Relaxed point defects in PrTeI (Pmmn)

Each is one defect in a periodic cell, named by the atoms that it adds and removes. Nearby atoms may have rearranged, and its site needn't be the most stable one. Unless it was free, the lattice is the bulk crystal's, which may come from another functional.

One interstitial Si atom (I16Pr16SiTe16, charge +2), loosely relaxed in r2SCAN+rVV10:
49
Lattice="0 -12.6212 0 9.0717 -6.3106 -8.7512 9.0717 -6.3106 8.7512" pbc="T T T"
Pr 10.163 -17.416 -7.564
Pr 10.154 -10.959 -7.564
I 8.013 -17.347 -5.283
I 12.473 -17.145 -5.345
I 12.474 -11.248 -5.342
I 7.988 -11.067 -5.3
I 5.711 -14.21 -3.526
I 10.291 -14.121 -3.434
I 10.254 -7.955 -3.448
I 5.731 -7.886 -3.437
Pr 3.399 -14.198 -1.405
Pr 3.399 -7.885 -1.379
Pr 7.934 -14.219 -1.314
Pr 8.023 -7.901 -1.286
Pr 12.472 -20.514 -1.174
Pr 12.47 -14.204 -1.103
Te 16.988 -23.641 -0.997
Te 7.961 -17.379 -0.998
Te 16.984 -17.363 -1.009
Te 3.403 -11.036 -1.01
Te 7.968 -11.043 -1.01
Te 3.4 -4.736 -1.004
Te 12.462 -17.359 -0.939
Te 12.488 -11.05 -0.939
Te 5.635 -14.202 0.928
Te 1.163 -1.571 0.934
Te 14.776 -20.51 1.039
Te 10.124 -14.21 1.012
Te 14.817 -14.194 1.014
Te 10.171 -7.897 1.04
Te 1.275 -7.874 1.111
Te 5.534 -7.9 1.098
Pr 5.724 -11.126 1.179
Pr 5.718 -4.667 1.189
Pr 10.205 -17.36 1.336
Pr 14.739 -17.348 1.314
Pr 10.211 -11.057 1.316
Pr 14.743 -11.045 1.337
Si 3.41 -7.892 2.909
I 7.882 -11.024 3.447
I 7.862 -17.388 3.471
I 12.478 -17.316 3.501
I 12.467 -11.085 3.503
I 10.161 -7.874 5.227
I 10.143 -14.186 5.308
I 5.62 -14.134 5.298
I 5.586 -7.966 5.316
Pr 7.941 -7.875 7.447
Pr 7.849 -14.193 7.459

One interstitial Si atom (I16Pr16SiTe16, charge +4), relaxed in r2SCAN+rVV10:
49
Lattice="0 -12.6212 0 9.0717 -6.3106 -8.7512 9.0717 -6.3106 8.7512" pbc="T T T"
Pr 10.204 -17.19 -7.656
I 7.946 -17.293 -5.437
I 12.466 -17.202 -5.441
I 8.137 -10.912 -5.215
I 12.279 -10.939 -5.209
I 10.234 -7.452 -3.668
I 5.684 -14.287 -3.613
I 5.653 -7.565 -3.628
I 10.184 -14.905 -3.164
Pr 7.948 -8.151 -1.669
Pr 12.464 -20.793 -1.63
Pr 3.36 -14.036 -1.437
Pr 3.402 -7.733 -1.402
Pr 12.829 -14.217 -1.26
Pr 7.578 -14.197 -1.229
Te 16.939 -23.51 -1.079
Te 7.988 -11.202 -1.071
Te 12.426 -11.214 -1.05
Te 3.46 -10.894 -1.092
Te 16.921 -17.19 -1.04
Te 3.501 -4.576 -1.031
Si 10.199 -16.284 -0.914
Te 8.088 -17.57 -0.706
Te 12.311 -17.575 -0.705
Te 10.189 -8.125 0.669
Te 5.855 -7.738 0.727
Te 14.552 -20.343 0.764
Te 1.141 -1.429 0.793
Te 1.13 -7.727 0.869
Te 10.207 -14.628 0.964
Te 5.501 -14.112 0.978
Te 14.897 -14.11 0.961
Pr 1.141 -4.581 1.092
Pr 5.653 -10.894 1.204
Pr 14.747 -10.889 1.224
Pr 10.193 -11.133 1.269
Pr 14.962 -17.251 1.449
Pr 5.46 -4.656 1.457
Pr 10.212 -18.03 2.16
I 7.936 -10.99 3.379
I 12.441 -11.017 3.381
I 12.718 -17.071 3.629
I 7.711 -17.036 3.623
I 10.216 -7.502 4.932
I 5.671 -13.909 5.134
I 5.679 -7.933 5.129
I 10.192 -14.044 5.173
Pr 7.986 -7.716 7.313
Pr 7.919 -14.038 7.363

One interstitial Si atom (I16Pr16SiTe16), relaxed in r2SCAN+rVV10:
49
Lattice="0 -12.6212 0 9.0717 -6.3106 -8.7512 9.0717 -6.3106 8.7512" pbc="T T T"
Pr 10.213 -11.04 -7.535
Pr 9.802 -17.503 -7.204
I 12.538 -10.992 -5.398
I 12.58 -18.367 -5.31
I 7.94 -11.088 -5.346
I 7.567 -17.22 -5.106
I 10.281 -14.241 -3.592
I 10.19 -8.104 -3.473
I 5.673 -8.002 -3.497
I 5.552 -13.97 -3.43
Pr 7.966 -14.132 -1.404
Pr 12.496 -20.501 -1.318
Pr 12.486 -14.208 -1.335
Pr 7.953 -7.838 -1.309
Pr 3.455 -7.72 -1.313
Te 12.504 -17.357 -1.075
Te 8.007 -17.285 -1.106
Pr 3.41 -14.061 -1.129
Te 12.453 -11.048 -1.094
Te 3.42 -4.6 -1.058
Te 16.955 -23.69 -0.993
Te 17.004 -17.364 -1.047
Te 7.897 -10.977 -0.993
Te 3.289 -10.868 -0.511
Te 10.21 -14.17 0.891
Te 14.736 -14.203 0.933
Te 5.827 -14.103 0.921
Te 10.233 -7.862 0.942
Te 1.174 -7.841 0.95
Te 5.791 -7.707 0.902
Te 14.737 -20.515 0.969
Te 1.026 -1.626 0.966
Pr 14.757 -17.362 1.204
Pr 10.227 -17.326 1.177
Pr 14.635 -11.055 1.189
Pr 10.224 -11.025 1.172
Pr 5.747 -4.614 1.17
Pr 5.859 -10.905 1.493
Si 3.172 -9.77 1.988
I 7.985 -17.326 3.387
I 12.473 -17.287 3.383
I 12.421 -11.012 3.424
I 8.169 -11.015 3.571
I 5.65 -7.969 5.177
I 5.798 -14.34 5.346
I 10.248 -14.279 5.297
I 10.297 -7.683 5.339
Pr 7.917 -7.908 7.401
Pr 8.007 -14.233 7.531

One interstitial Si atom (I16Pr16SiTe16, charge +1, atomic moments summing to 0.4 μB), relaxed in r2SCAN+rVV10:
49
Lattice="0 -12.6212 0 9.0717 -6.3106 -8.7512 9.0717 -6.3106 8.7512" pbc="T T T"
Pr 10.111 -17.401 -7.689
Pr 10.12 -10.977 -7.666
I 12.439 -17.142 -5.397
I 12.45 -11.232 -5.384
I 8.018 -17.354 -5.335
I 8.002 -11.072 -5.34
I 5.706 -14.219 -3.479
I 10.305 -14.121 -3.414
I 5.736 -7.896 -3.417
I 10.259 -7.942 -3.421
Pr 3.391 -14.2 -1.34
Pr 7.945 -14.212 -1.288
Pr 3.398 -7.891 -1.349
Pr 8.03 -7.896 -1.266
Pr 12.51 -20.515 -1.159
Te 16.885 -23.658 -1.093
Te 16.903 -17.361 -1.081
Pr 12.517 -14.202 -1.098
Te 3.401 -11.039 -1.083
Te 3.396 -4.741 -1.074
Te 7.961 -17.373 -1.013
Te 12.445 -17.356 -0.956
Te 7.963 -11.039 -1.019
Te 12.459 -11.048 -0.953
Te 5.665 -14.201 0.966
Te 10.148 -14.206 1.018
Te 1.238 -1.574 1.043
Te 14.769 -20.51 1.095
Te 14.804 -14.199 1.081
Pr 5.678 -11.119 1.145
Te 1.312 -7.881 1.148
Te 5.552 -7.898 1.118
Te 10.177 -7.893 1.055
Pr 5.677 -4.67 1.15
Pr 10.198 -17.354 1.328
Pr 14.745 -17.351 1.279
Pr 10.198 -11.053 1.315
Pr 14.746 -11.046 1.291
Si 3.439 -7.887 2.95
I 7.84 -17.377 3.432
I 7.848 -11.044 3.419
I 12.477 -17.327 3.479
I 12.468 -11.073 3.478
I 10.136 -14.185 5.334
I 5.615 -7.922 5.339
I 10.162 -7.873 5.274
I 5.665 -14.156 5.359
Pr 7.919 -14.204 7.574
Pr 8.008 -7.885 7.572

One interstitial Si atom (I16Pr16SiTe16, charge +3, atomic moments summing to 0.6 μB), relaxed in r2SCAN+rVV10:
49
Lattice="0 -12.6212 0 9.0717 -6.3106 -8.7512 9.0717 -6.3106 8.7512" pbc="T T T"
Pr 10.199 -17.228 -7.59
I 7.965 -17.225 -5.355
I 12.428 -17.169 -5.351
I 8.124 -10.922 -5.261
I 12.352 -10.937 -5.291
I 5.624 -14.214 -3.635
I 5.706 -7.65 -3.604
I 10.24 -7.577 -3.6
I 10.157 -14.048 -3.54
Pr 12.458 -20.782 -1.486
Pr 12.599 -14.242 -1.495
Pr 7.96 -8.125 -1.539
Pr 7.755 -14.184 -1.446
Pr 3.356 -14.065 -1.411
Pr 3.421 -7.78 -1.395
Te 16.945 -17.242 -1.057
Te 3.472 -4.608 -1.085
Te 16.95 -23.562 -1.044
Te 7.973 -11.164 -1.001
Te 12.426 -11.207 -1.007
Te 3.448 -10.928 -1.04
Si 10.25 -16.242 -0.894
Te 8.102 -17.514 -0.805
Te 12.354 -17.59 -0.667
Te 14.625 -20.41 0.835
Te 14.726 -14.159 0.833
Te 10.178 -8.114 0.81
Te 1.145 -7.765 0.847
Te 5.801 -7.765 0.785
Te 1.126 -1.471 0.826
Te 5.631 -14.126 0.859
Te 10.187 -14.599 1.04
Pr 1.151 -4.622 1.092
Pr 10.206 -11.19 1.302
Pr 14.763 -10.98 1.256
Pr 5.635 -10.944 1.261
Pr 5.5 -4.642 1.349
Pr 14.948 -17.272 1.406
Pr 10.217 -17.933 2.1
I 7.94 -11.02 3.422
I 12.462 -11.009 3.424
I 7.686 -17.093 3.603
I 12.732 -17.142 3.646
I 10.198 -7.539 4.99
I 5.707 -7.873 5.102
I 10.199 -14.1 5.191
I 5.62 -13.944 5.187
Pr 7.949 -7.77 7.344
Pr 7.912 -14.099 7.38
